Relaxed surfaces of Th2Ir2Si (C2/c)

Miller indices refer to the conventional cell with roughly a = 9.9 Å, b = 5.7 Å, c = 7.8 Å, beta = 104.0°. A slab's termination, or an adsorbate's site, needn't be the most stable one. Unless it was free, the lattice is the bulk crystal's, which may come from another functional.

A (101) slab (16 Ir, 8 Si and 16 Th atoms), relaxed in r2SCAN:
40
Lattice="5.5642 0 0 0 14.1915 0 0 0 24.8567" pbc="T T F"
Ir 0.606 2.498 8.145
Ir 2.176 9.593 8.145
Th 4.939 5.163 8.242
Th 3.407 12.259 8.242
Si 0.741 0.063 8.556
Si 2.041 7.158 8.556
Th 3.488 1.836 8.689
Th 4.858 8.932 8.689
Ir 2.154 4.716 9.018
Ir 0.628 11.812 9.018
Ir 3.668 6.739 10.394
Ir 4.678 13.835 10.394
Th 0.691 2.455 10.884
Th 2.091 9.55 10.884
Si 3.558 4.255 11.045
Si 4.788 11.351 11.045
Th 0.847 6.091 11.404
Th 1.935 13.187 11.404
Ir 3.398 1.794 11.671
Ir 4.948 8.889 11.671
Ir 2.166 3.924 13.186
Ir 0.616 11.02 13.186
Th 3.629 6.722 13.453
Th 4.717 13.818 13.453
Si 2.006 1.462 13.812
Si 0.776 8.558 13.812
Th 4.873 3.263 13.973
Th 3.473 10.359 13.973
Ir 0.886 6.074 14.462
Ir 1.896 13.17 14.462
Ir 3.41 1.002 15.839
Ir 4.936 8.097 15.839
Th 2.076 3.882 16.167
Th 0.706 10.977 16.167
Si 4.823 5.655 16.301
Si 3.523 12.751 16.301
Th 0.625 0.554 16.615
Th 2.157 7.65 16.615
Ir 4.959 3.22 16.712
Ir 3.388 10.316 16.712

A (101) slab with C added as an adsorbate (1 C, 32 Ir, 16 Si and 32 Th atoms), relaxed in r2SCAN with the first 40 atoms held:
81
Lattice="11.1283 0 0 0 14.1915 0 0 0 24.8567" pbc="T T F"
Ir 0.606 2.498 6.895
Ir 6.17 2.498 6.895
Ir 2.176 9.593 6.895
Ir 7.741 9.593 6.895
Th 4.939 5.163 6.992
Th 10.503 5.163 6.992
Th 3.407 12.259 6.992
Th 8.971 12.259 6.992
Si 0.741 0.063 7.306
Si 6.305 0.063 7.306
Si 2.041 7.158 7.306
Si 7.605 7.158 7.306
Th 3.488 1.836 7.439
Th 9.052 1.836 7.439
Th 4.858 8.932 7.439
Th 10.422 8.932 7.439
Ir 2.154 4.716 7.768
Ir 7.719 4.716 7.768
Ir 0.628 11.812 7.768
Ir 6.192 11.812 7.768
Ir 3.668 6.739 9.144
Ir 9.232 6.739 9.144
Ir 4.678 13.835 9.144
Ir 10.242 13.835 9.144
Th 0.691 2.455 9.634
Th 6.256 2.455 9.634
Th 2.091 9.55 9.634
Th 7.655 9.55 9.634
Si 3.558 4.255 9.795
Si 9.122 4.255 9.795
Si 4.788 11.351 9.795
Si 10.352 11.351 9.795
Th 0.847 6.091 10.154
Th 6.411 6.091 10.154
Th 1.935 13.187 10.154
Th 7.5 13.187 10.154
Ir 3.398 1.794 10.421
Ir 8.962 1.794 10.421
Ir 4.948 8.889 10.421
Ir 10.512 8.889 10.421
Ir 7.73 3.934 11.921
Ir 0.571 11.016 11.948
Ir 2.164 3.922 11.951
Ir 6.139 11.064 11.958
Th 3.637 6.701 12.19
Th 9.158 6.775 12.216
Th 10.292 13.829 12.19
Th 4.74 13.801 12.355
Si 2.058 1.473 12.608
Si 7.585 1.484 12.551
Si 0.708 8.568 12.567
Si 6.321 8.592 12.578
Th 4.877 3.241 12.73
Th 10.458 3.319 12.714
Th 3.429 10.321 12.711
Th 8.948 10.414 12.739
Ir 0.885 6.106 13.191
Ir 6.413 6.068 13.193
Ir 1.868 13.19 13.187
Ir 7.588 13.228 13.154
Ir 9.059 1.06 14.545
Ir 3.407 0.984 14.625
Ir 4.903 8.059 14.595
Ir 10.449 8.108 14.603
Th 7.666 3.991 14.862
Th 0.637 10.911 14.935
Th 2.115 3.801 14.96
Th 6.138 11.247 14.959
Si 4.805 5.667 15.08
Si 10.424 5.666 15.052
Si 3.201 12.573 15.136
Si 9.092 12.804 15.097
C 4.83 13.439 15.084
Th 7.661 7.786 15.347
Th 0.668 0.515 15.415
Ir 10.558 3.244 15.448
Th 2.117 7.563 15.357
Ir 4.993 3.265 15.456
Ir 3.375 10.168 15.458
Ir 8.867 10.382 15.477
Th 6.49 0.692 15.663

A (101) slab with O added as an adsorbate (32 Ir, 1 O, 16 Si and 32 Th atoms), relaxed in r2SCAN with the first 40 atoms held:
81
Lattice="11.1283 0 0 0 14.1915 0 0 0 24.8567" pbc="T T F"
Ir 0.606 2.498 6.895
Ir 6.17 2.498 6.895
Ir 2.176 9.593 6.895
Ir 7.741 9.593 6.895
Th 4.939 5.163 6.992
Th 10.503 5.163 6.992
Th 3.407 12.259 6.992
Th 8.971 12.259 6.992
Si 0.741 0.063 7.306
Si 6.305 0.063 7.306
Si 2.041 7.158 7.306
Si 7.605 7.158 7.306
Th 3.488 1.836 7.439
Th 9.052 1.836 7.439
Th 4.858 8.932 7.439
Th 10.422 8.932 7.439
Ir 2.154 4.716 7.768
Ir 7.719 4.716 7.768
Ir 0.628 11.812 7.768
Ir 6.192 11.812 7.768
Ir 3.668 6.739 9.144
Ir 9.232 6.739 9.144
Ir 4.678 13.835 9.144
Ir 10.242 13.835 9.144
Th 0.691 2.455 9.634
Th 6.256 2.455 9.634
Th 2.091 9.55 9.634
Th 7.655 9.55 9.634
Si 3.558 4.255 9.795
Si 9.122 4.255 9.795
Si 4.788 11.351 9.795
Si 10.352 11.351 9.795
Th 0.847 6.091 10.154
Th 6.411 6.091 10.154
Th 1.935 13.187 10.154
Th 7.5 13.187 10.154
Ir 3.398 1.794 10.421
Ir 8.962 1.794 10.421
Ir 4.948 8.889 10.421
Ir 10.512 8.889 10.421
Ir 2.158 3.926 11.944
Ir 7.72 3.909 11.937
Ir 6.17 11.007 11.929
Ir 0.587 11.053 11.922
Th 9.205 6.728 12.196
Th 3.624 6.762 12.205
Th 4.672 13.804 12.18
Th 10.306 13.836 12.283
Si 2.006 1.446 12.552
Si 7.614 1.48 12.568
Si 0.768 8.588 12.575
Si 6.32 8.577 12.574
Th 4.855 3.283 12.721
Th 10.437 3.278 12.714
Th 3.404 10.409 12.74
Th 9.081 10.373 12.754
Ir 7.377 13.24 13.132
Ir 0.885 6.089 13.21
Ir 6.459 6.081 13.188
Ir 1.867 13.175 13.261
Ir 3.417 1.029 14.571
Ir 8.989 0.965 14.586
Ir 4.929 8.066 14.598
Ir 10.485 8.105 14.611
Th 2.056 3.895 14.913
Th 7.641 3.88 14.923
Th 6.239 10.97 14.9
Si 4.835 5.653 15.048
Si 10.373 5.67 15.041
Si 8.881 12.741 14.988
Si 3.605 12.774 15.005
Th 0.712 11.161 15.226
Th 2.137 7.694 15.34
Th 6.176 0.544 15.375
Ir 10.481 3.241 15.448
Th 7.721 7.653 15.351
Ir 4.963 3.236 15.451
Ir 3.453 10.333 15.451
Ir 8.919 10.329 15.469
Th 0.68 0.523 15.678
O 0.569 12.836 16.603

A (101) slab (32 Ir, 16 Si and 32 Th atoms), relaxed in r2SCAN with the first 40 atoms held:
80
Lattice="11.1283 0 0 0 14.1915 0 0 0 24.8567" pbc="T T F"
Ir 0.606 2.498 6.895
Ir 6.17 2.498 6.895
Ir 2.176 9.593 6.895
Ir 7.741 9.593 6.895
Th 4.939 5.163 6.992
Th 10.503 5.163 6.992
Th 3.407 12.259 6.992
Th 8.971 12.259 6.992
Si 0.741 0.063 7.306
Si 6.305 0.063 7.306
Si 2.041 7.158 7.306
Si 7.605 7.158 7.306
Th 3.488 1.836 7.439
Th 9.052 1.836 7.439
Th 4.858 8.932 7.439
Th 10.422 8.932 7.439
Ir 2.154 4.716 7.768
Ir 7.719 4.716 7.768
Ir 0.628 11.812 7.768
Ir 6.192 11.812 7.768
Ir 3.668 6.739 9.144
Ir 9.232 6.739 9.144
Ir 4.678 13.835 9.144
Ir 10.242 13.835 9.144
Th 0.691 2.455 9.634
Th 6.256 2.455 9.634
Th 2.091 9.55 9.634
Th 7.655 9.55 9.634
Si 3.558 4.255 9.795
Si 9.122 4.255 9.795
Si 4.788 11.351 9.795
Si 10.352 11.351 9.795
Th 0.847 6.091 10.154
Th 6.411 6.091 10.154
Th 1.935 13.187 10.154
Th 7.5 13.187 10.154
Ir 3.398 1.794 10.421
Ir 8.962 1.794 10.421
Ir 4.948 8.889 10.421
Ir 10.512 8.889 10.421
Ir 2.166 3.928 11.933
Ir 7.729 3.927 11.935
Ir 0.613 11.026 11.938
Ir 6.179 11.019 11.939
Th 3.621 6.731 12.205
Th 9.197 6.724 12.206
Th 4.716 13.821 12.205
Th 10.28 13.82 12.205
Si 2.001 1.469 12.562
Si 7.566 1.467 12.562
Si 0.782 8.563 12.564
Si 6.336 8.561 12.563
Th 4.869 3.269 12.726
Th 10.43 3.261 12.726
Th 3.474 10.363 12.724
Th 9.039 10.361 12.727
Ir 0.881 6.073 13.214
Ir 6.448 6.084 13.206
Ir 1.891 13.178 13.217
Ir 7.457 13.174 13.212
Ir 3.407 1.014 14.586
Ir 8.976 1.009 14.585
Ir 4.932 8.107 14.591
Ir 10.5 8.104 14.587
Th 2.07 3.889 14.916
Th 7.637 3.886 14.923
Th 0.706 10.987 14.916
Th 6.269 10.981 14.923
Si 4.825 5.663 15.048
Si 3.522 12.759 15.048
Si 10.376 5.659 15.053
Si 9.086 12.754 15.05
Th 0.621 0.56 15.374
Th 6.186 0.56 15.366
Th 7.722 7.65 15.37
Th 2.155 7.659 15.366
Ir 4.958 3.23 15.464
Ir 10.52 3.226 15.466
Ir 3.386 10.327 15.463
Ir 8.948 10.319 15.464
